Relaxed structures from a DFT study of the reaction C2H2(g) → C2H2* (addition to dangling bonds; one C atom bonds to the bare site) at a bare C atom at a step's edge on otherwise H-covered 4H-SiC(0001) with bilayer steps

They can include metastable forms and reference structures, such as a clean host or a free molecule. Learned potentials proposed many of the starting structures, and made any amorphous part.

A slab (C82H65Si80, net moment 1 μB), relaxed in r2SCAN+rVV10 with the first 96 atoms held:
227
Lattice="12.2996 0 0 0 21.3035 0 0 0 22.5" pbc="T T F"
H 0 1.775 6
H 3.075 1.775 6
H 6.15 1.775 6
H 9.225 1.775 6
H 1.537 4.438 6
H 4.612 4.438 6
H 7.687 4.438 6
H 10.762 4.438 6
H 0 7.101 6
H 3.075 7.101 6
H 6.15 7.101 6
H 9.225 7.101 6
H 1.537 9.764 6
H 4.612 9.764 6
H 7.687 9.764 6
H 10.762 9.764 6
H 0 12.427 6
H 3.075 12.427 6
H 6.15 12.427 6
H 9.225 12.427 6
H 1.537 15.09 6
H 4.612 15.09 6
H 7.687 15.09 6
H 10.762 15.09 6
H 0 17.753 6
H 3.075 17.753 6
H 6.15 17.753 6
H 9.225 17.753 6
H 1.537 20.416 6
H 4.612 20.416 6
H 7.687 20.416 6
H 10.762 20.416 6
C 0 1.775 7.08
C 3.075 1.775 7.08
C 6.15 1.775 7.08
C 9.225 1.775 7.08
C 1.537 4.438 7.08
C 4.612 4.438 7.08
C 7.687 4.438 7.08
C 10.762 4.438 7.08
C 0 7.101 7.08
C 3.075 7.101 7.08
C 6.15 7.101 7.08
C 9.225 7.101 7.08
C 1.537 9.764 7.08
C 4.612 9.764 7.08
C 7.687 9.764 7.08
C 10.762 9.764 7.08
C 0 12.427 7.08
C 3.075 12.427 7.08
C 6.15 12.427 7.08
C 9.225 12.427 7.08
C 1.537 15.09 7.08
C 4.612 15.09 7.08
C 7.687 15.09 7.08
C 10.762 15.09 7.08
C 0 17.753 7.08
C 3.075 17.753 7.08
C 6.15 17.753 7.08
C 9.225 17.753 7.08
C 1.537 20.416 7.08
C 4.612 20.416 7.08
C 7.687 20.416 7.08
C 10.762 20.416 7.08
Si 0 0 7.707
Si 3.075 0 7.707
Si 6.15 0 7.707
Si 9.225 0 7.707
Si 1.537 2.663 7.707
Si 4.612 2.663 7.707
Si 7.687 2.663 7.707
Si 10.762 2.663 7.707
Si 0 5.326 7.707
Si 3.075 5.326 7.707
Si 6.15 5.326 7.707
Si 9.225 5.326 7.707
Si 1.537 7.989 7.707
Si 4.612 7.989 7.707
Si 7.687 7.989 7.707
Si 10.762 7.989 7.707
Si 0 10.652 7.707
Si 3.075 10.652 7.707
Si 6.15 10.652 7.707
Si 9.225 10.652 7.707
Si 1.537 13.315 7.707
Si 4.612 13.315 7.707
Si 7.687 13.315 7.707
Si 10.762 13.315 7.707
Si 0 15.978 7.707
Si 3.075 15.978 7.707
Si 6.15 15.978 7.707
Si 9.225 15.978 7.707
Si 1.537 18.641 7.707
Si 4.612 18.641 7.707
Si 7.687 18.641 7.707
Si 10.762 18.641 7.707
C 0 0.006 9.546
C 3.075 0.007 9.546
C 6.15 0.007 9.546
C 9.225 0.006 9.546
C 1.537 2.65 9.578
C 7.687 2.65 9.578
C 10.762 2.65 9.578
C 4.612 2.651 9.579
C 0 5.298 9.601
C 3.074 5.298 9.603
C 6.15 5.298 9.602
C 9.225 5.298 9.601
C 1.537 7.969 9.604
C 4.612 7.962 9.599
C 7.687 7.969 9.603
C 10.762 7.969 9.603
C 0 10.645 9.609
C 3.073 10.646 9.607
C 6.152 10.645 9.605
C 9.225 10.645 9.608
C 1.539 13.32 9.597
C 4.612 13.32 9.595
C 7.687 13.32 9.595
C 10.762 13.321 9.595
C 0 15.994 9.6
C 3.075 15.994 9.6
C 6.15 15.994 9.6
C 9.225 15.994 9.6
C 1.538 18.677 9.65
C 4.612 18.677 9.65
C 7.687 18.677 9.65
C 10.762 18.677 9.649
Si 0 1.757 10.172
Si 3.075 1.757 10.172
Si 6.15 1.757 10.172
Si 9.225 1.757 10.172
Si 1.537 4.401 10.231
Si 4.613 4.402 10.231
Si 7.688 4.401 10.23
Si 10.762 4.401 10.23
Si -0.001 7.067 10.234
Si 3.074 7.068 10.238
Si 6.151 7.067 10.237
Si 9.224 7.067 10.235
Si 1.537 9.745 10.244
Si 7.687 9.745 10.246
Si 10.761 9.745 10.243
Si 4.614 9.754 10.231
Si 0 12.429 10.206
Si 3.077 12.428 10.209
Si 6.149 12.427 10.21
Si 9.224 12.429 10.207
Si 1.538 15.101 10.214
Si 4.613 15.1 10.215
Si 7.687 15.099 10.215
Si 10.762 15.1 10.214
Si 0 17.772 10.244
Si 3.075 17.771 10.245
Si 6.15 17.771 10.245
Si 9.225 17.771 10.245
Si 1.538 20.497 10.257
Si 4.612 20.497 10.257
Si 7.687 20.497 10.257
Si 10.762 20.496 10.257
H 3.084 12.449 11.702
H 6.144 12.45 11.699
H 9.225 12.463 11.7
H 12.298 12.463 11.699
H 1.538 15.094 11.705
H 4.612 15.091 11.705
H 7.687 15.092 11.706
H 10.762 15.092 11.704
H 0 17.735 11.736
H 3.075 17.736 11.736
H 6.15 17.736 11.736
H 9.225 17.736 11.736
C 0 1.587 12.048
C 3.075 1.589 12.048
C 6.15 1.589 12.048
C 9.225 1.587 12.048
C 1.536 4.293 12.118
C 4.612 4.297 12.119
C 7.689 4.293 12.118
C 10.762 4.294 12.118
C 3.069 6.989 12.128
C 6.155 6.989 12.125
C 9.226 6.994 12.122
C 12.298 6.993 12.122
C 4.614 9.502 12.062
C 1.532 9.642 12.12
C 7.692 9.642 12.119
C 10.762 9.638 12.119
Si 1.538 0.52 12.347
Si 4.612 0.52 12.347
Si 7.687 0.52 12.347
Si 10.762 0.519 12.347
H 1.524 10.658 12.54
H 10.761 10.653 12.54
H 7.686 10.653 12.55
Si -0.001 3.363 12.72
Si 3.075 3.365 12.72
Si 6.15 3.365 12.72
Si 9.225 3.363 12.719
Si 1.531 6.083 12.739
Si 4.614 6.089 12.739
Si 7.693 6.083 12.738
Si 10.761 6.086 12.735
Si 3.063 8.78 12.759
Si 6.165 8.78 12.763
Si 9.224 8.773 12.751
Si 12.296 8.77 12.75
H 1.538 21.203 13.698
H 4.612 21.204 13.699
H 7.687 21.203 13.698
H 10.762 21.202 13.698
H 5.017 11.765 14.109
H -0.001 3.35 14.21
H 3.074 3.352 14.21
H 6.151 3.352 14.21
H 9.225 3.35 14.21
H 1.528 6.09 14.23
H 4.614 6.095 14.23
H 7.695 6.09 14.229
H 10.762 6.094 14.226
H 3.078 8.795 14.249
H 9.226 8.776 14.241
H 12.298 8.773 14.241
H 6.146 8.774 14.251
C 5.979 12.014 14.489
C 7.064 12.295 14.913
H 8.023 12.549 15.296
